Relaxed point defects in HfSeO (P213)

Each is one defect in a periodic cell, named by the atoms that it adds and removes. Nearby atoms may have rearranged, and its site needn't be the most stable one. Unless it was free, the lattice is the bulk crystal's, which may come from another functional.

N in place of one O atom (Hf16NO15Se16, atomic moments summing to 0.7 μB), loosely relaxed in r2SCAN+rVV10:
48
Lattice="5.7858 -5.7858 -5.7858 5.7858 5.7858 -5.7858 5.7858 -5.7858 5.7858" pbc="T T T"
O 9.541 -2.02 -7.84
Se 10.641 0.915 -7.774
O 7.819 -4.91 -6.656
O 13.607 -4.906 -6.654
Se 12.482 -1.971 -6.725
O 7.806 0.875 -6.674
Hf 9.137 -3.328 -6.256
Hf 9.125 2.437 -6.235
Hf 12.014 -5.333 -5.373
Hf 6.234 0.444 -5.357
Hf 6.249 -5.319 -5.346
O 10.694 -3.776 -4.951
O 4.942 -3.748 -4.925
Se 9.588 -0.92 -4.891
O 4.946 2.029 -4.926
O 6.648 -6.633 -3.771
O 12.423 -6.649 -3.789
Se 7.794 -3.764 -3.8
Se 13.543 -3.81 -3.833
O 6.628 -0.873 -3.79
Se 7.766 1.984 -3.839
Hf 11.116 -2.442 -3.364
Hf 5.322 -2.429 -3.335
Hf 5.348 3.339 -3.348
Hf 8.236 -6.241 -2.454
Hf 14.003 -6.226 -2.476
Hf 8.214 -0.437 -2.461
O 9.541 -7.824 -2.036
Se 10.655 -4.888 -1.983
O 3.728 -2.023 -2.028
N 9.569 -1.99 -1.997
Se 4.865 0.917 -1.991
Se 12.485 -7.751 -0.949
O 7.798 -4.931 -0.897
Se 6.68 -1.965 -0.941
Se 12.458 -1.947 -0.93
Hf 9.127 -9.12 -0.44
Hf 9.133 -3.359 -0.449
Hf 6.236 -5.343 0.423
Se 9.583 -6.707 0.913
O 4.923 -3.769 0.854
Se 3.795 -0.934 0.903
Se 9.607 -0.912 0.905
O 6.644 -6.633 2.016
Se 7.755 -3.804 1.952
Hf 5.335 -2.447 2.431
Hf 8.225 -6.215 3.316
Se 4.876 -4.872 3.817

N in place of one O atom (Hf36NO35Se36, charge -1), relaxed in r2SCAN+rVV10:
108
Lattice="0 -5.7858 -11.5716 -11.5716 0 5.7858 -5.7858 11.5716 0" pbc="T T T"
O -0.875 -3.764 -10.71
Se -3.819 -3.812 -9.602
Se -3.82 1.969 -9.601
O -4.922 -0.867 -9.543
O -4.923 4.912 -9.544
Hf -6.238 -2.447 -9.127
Hf -6.24 3.34 -9.124
Hf -9.125 -0.446 -8.238
Hf -3.341 -0.449 -8.233
Hf -9.128 5.339 -8.232
Se -6.707 -4.863 -7.758
O -7.813 -2.028 -7.82
O -2.038 -2.028 -7.813
Se -6.709 0.926 -7.757
O -7.815 3.76 -7.807
Se -6.719 6.705 -7.76
O -9.546 -4.926 -6.659
Se -10.655 -1.978 -6.718
Se -4.869 -1.976 -6.705
O -9.554 0.868 -6.662
O -3.76 0.86 -6.652
Se -10.654 3.812 -6.708
Se -4.865 3.803 -6.71
O -9.553 6.653 -6.655
Hf -8.234 -3.341 -6.23
Hf -2.451 -3.344 -6.228
Hf -14.016 2.439 -6.231
Hf -8.241 2.442 -6.226
Hf -5.332 6.237 -5.354
Hf -11.129 -5.345 -5.345
Hf -11.12 0.432 -5.333
Hf -5.345 0.441 -5.33
Hf -11.138 6.241 -5.335
O -6.679 -3.78 -4.92
Se -13.549 -0.924 -4.868
Se -7.755 -0.917 -4.901
Se -1.973 -0.924 -4.865
O -12.44 2.015 -4.917
O -6.656 2.026 -4.915
Se -13.546 4.852 -4.87
Se -7.758 4.865 -4.871
O -6.658 7.801 -4.916
Se -9.618 -3.829 -3.831
O -10.709 -0.892 -3.776
Se -9.605 1.972 -3.822
Se -3.815 1.982 -3.818
O -10.704 4.916 -3.766
O -4.92 4.923 -3.763
Se -9.603 7.757 -3.817
O -4.924 -0.844 -3.747
Hf -12.022 -2.446 -3.34
Hf -6.277 -2.441 -3.301
Hf -12.017 3.336 -3.343
Hf -6.239 3.346 -3.339
Hf -6.23 9.123 -3.345
Hf -3.342 -0.447 -2.455
Hf -9.128 5.346 -2.457
Hf -3.34 5.346 -2.458
Hf -9.085 -0.487 -2.449
Hf -14.909 5.338 -2.449
N -7.807 -2.02 -2.02
Se -12.491 0.918 -1.973
Se -6.696 0.946 -1.967
O -13.6 3.747 -2.028
O -7.816 3.77 -2.028
Se -12.488 6.675 -1.968
Se -6.707 6.709 -1.971
O -7.803 9.548 -2.029
Se -10.685 -1.972 -0.917
O -9.536 0.86 -0.851
O -3.757 0.871 -0.869
Se -10.648 3.811 -0.927
Se -4.863 3.819 -0.924
O -15.349 6.647 -0.893
O -9.543 6.655 -0.871
O -3.76 6.65 -0.868
Se -10.631 9.603 -0.913
Hf -8.239 2.44 -0.451
Hf -2.448 2.448 -0.451
Hf -8.233 8.236 -0.45
Hf -14.017 8.269 -0.489
Hf -14.019 2.439 -0.447
Hf -11.116 0.441 0.438
Hf -5.34 0.447 0.444
Hf -11.131 6.242 0.438
Hf -5.341 6.232 0.444
Se -7.752 -0.911 0.937
O -12.436 2.023 0.862
O -6.653 2.027 0.868
Se -13.544 4.867 0.911
Se -7.759 4.865 0.916
O -12.419 7.819 0.863
O -6.653 7.81 0.866
Se -7.759 10.65 0.919
O -10.702 -0.866 2.031
Se -9.605 1.975 1.973
O -10.707 4.923 2.024
Se -15.393 7.76 1.969
Se -9.594 7.758 1.97
O -10.701 10.707 2.03
Hf -12.023 3.343 2.438
Hf -12.021 9.123 2.439
Hf -9.118 -0.45 3.335
Se -12.495 0.925 3.809
O -13.599 3.765 3.756
Se -12.494 6.705 3.814
O -13.596 9.54 3.765
Se -16.433 9.592 4.862

N in place of one O atom (Hf36NO35Se36, charge +1), relaxed in r2SCAN+rVV10:
108
Lattice="0 -5.7858 -11.5716 -11.5716 0 5.7858 -5.7858 11.5716 0" pbc="T T T"
Se -3.793 -3.815 -9.611
Se -3.817 2.015 -9.607
O -4.912 -0.847 -9.548
Hf -6.215 -2.437 -9.152
Hf -6.212 3.386 -9.127
Hf -9.105 -0.424 -8.241
Hf -3.343 -0.422 -8.236
Hf -9.126 5.352 -8.24
Se -6.717 -4.863 -7.771
O -7.784 -2.004 -7.84
O -2.047 -2.007 -7.798
Se -6.693 0.959 -7.782
O -7.799 3.784 -7.826
Se -6.695 6.73 -7.745
Se -10.621 -1.956 -6.692
Se -4.863 -1.966 -6.719
O -9.542 0.891 -6.671
O -3.752 0.878 -6.657
Se -10.653 3.814 -6.723
Se -4.86 3.817 -6.719
O -9.541 6.655 -6.662
O -9.545 -4.876 -6.504
Hf -8.188 -3.273 -6.252
Hf -2.451 -3.334 -6.22
Hf -14.014 2.454 -6.231
Hf -8.225 2.459 -6.246
Hf -11.192 -5.399 -5.411
Hf -11.128 0.47 -5.366
Hf -5.336 0.462 -5.355
Hf -11.105 6.202 -5.347
Hf -5.368 6.221 -5.311
O -6.617 -3.777 -4.965
O -12.293 -3.76 -4.874
Se -13.54 -0.93 -4.865
Se -7.737 -0.882 -4.924
Se -1.978 -0.912 -4.85
O -12.445 2.031 -4.916
O -6.651 2.034 -4.926
Se -7.76 4.858 -4.862
O -6.669 7.808 -4.897
Se -13.531 4.877 -4.849
O -4.916 -0.859 -3.783
O -10.746 -0.828 -3.767
Se -9.603 1.985 -3.827
Se -3.816 1.977 -3.805
O -10.688 4.906 -3.754
O -16.448 5.079 -3.762
Se -9.594 7.745 -3.816
O -4.925 4.905 -3.743
Se -9.297 -3.507 -3.506
Hf -6.213 -2.469 -3.425
Hf -12.033 -2.402 -3.273
Hf -12.01 3.338 -3.33
Hf -6.234 3.324 -3.338
Hf -6.249 9.13 -3.332
Hf -9.209 -0.414 -2.466
Hf -3.363 -0.448 -2.458
N -8.162 -2.367 -2.37
Hf -14.846 5.335 -2.407
Hf -9.116 5.322 -2.438
Hf -3.342 5.331 -2.433
Se -12.488 0.926 -1.957
Se -6.74 0.85 -1.979
O -13.584 3.746 -2.003
O -7.8 3.735 -2.019
Se -6.708 6.707 -1.963
O -7.831 9.549 -2.011
Se -12.458 6.661 -1.943
Se -10.723 9.589 -0.959
Se -10.702 -1.95 -0.871
O -3.751 0.865 -0.868
Se -10.638 3.8 -0.905
Se -4.854 3.794 -0.91
O -9.541 6.645 -0.868
O -3.759 6.657 -0.858
O -9.563 0.875 -0.844
O -15.345 6.612 -0.822
Hf -14.008 2.44 -0.42
Hf -8.236 2.43 -0.44
Hf -2.421 2.447 -0.42
Hf -14.048 8.155 -0.411
Hf -8.246 8.222 -0.444
Hf -5.341 0.44 0.431
Hf -5.344 6.251 0.449
Hf -11.127 0.449 0.48
Hf -11.113 6.225 0.454
Se -7.776 -0.949 0.866
O -12.433 2.029 0.899
O -6.648 2.013 0.858
Se -13.541 4.861 0.94
Se -7.75 4.868 0.907
O -12.436 7.793 0.882
O -6.651 7.843 0.869
Se -7.77 10.656 0.908
Se -9.592 1.973 2.011
O -10.691 4.923 2.042
Se -15.406 7.751 1.995
Se -9.599 7.775 1.967
O -10.708 10.709 2.013
O -10.7 -0.86 2.068
Hf -12.027 9.129 2.43
Hf -12.005 3.353 2.468
Hf -9.12 -0.422 3.369
Se -12.501 0.915 3.816
O -13.586 3.752 3.785
Se -12.5 6.715 3.813
O -13.61 9.564 3.751
Se -16.443 9.599 4.868
